Relaxed crystal structures

AgIn3Sb2Te2 (P-4m2), relaxed in r2SCAN:
{"group": "P-4m2", "cell": {"a": 4.604, "c": 13.093}, "sites": [["Ag", "1a", 0, 0, 0], ["In", "1d", 0, 0, 0.5], ["In", "2f", 0.5, 0.5, 0.2488], ["Sb", "2g", 0, 0.5, 0.3741], ["Te", "2g", 0, 0.5, 0.8792]]}
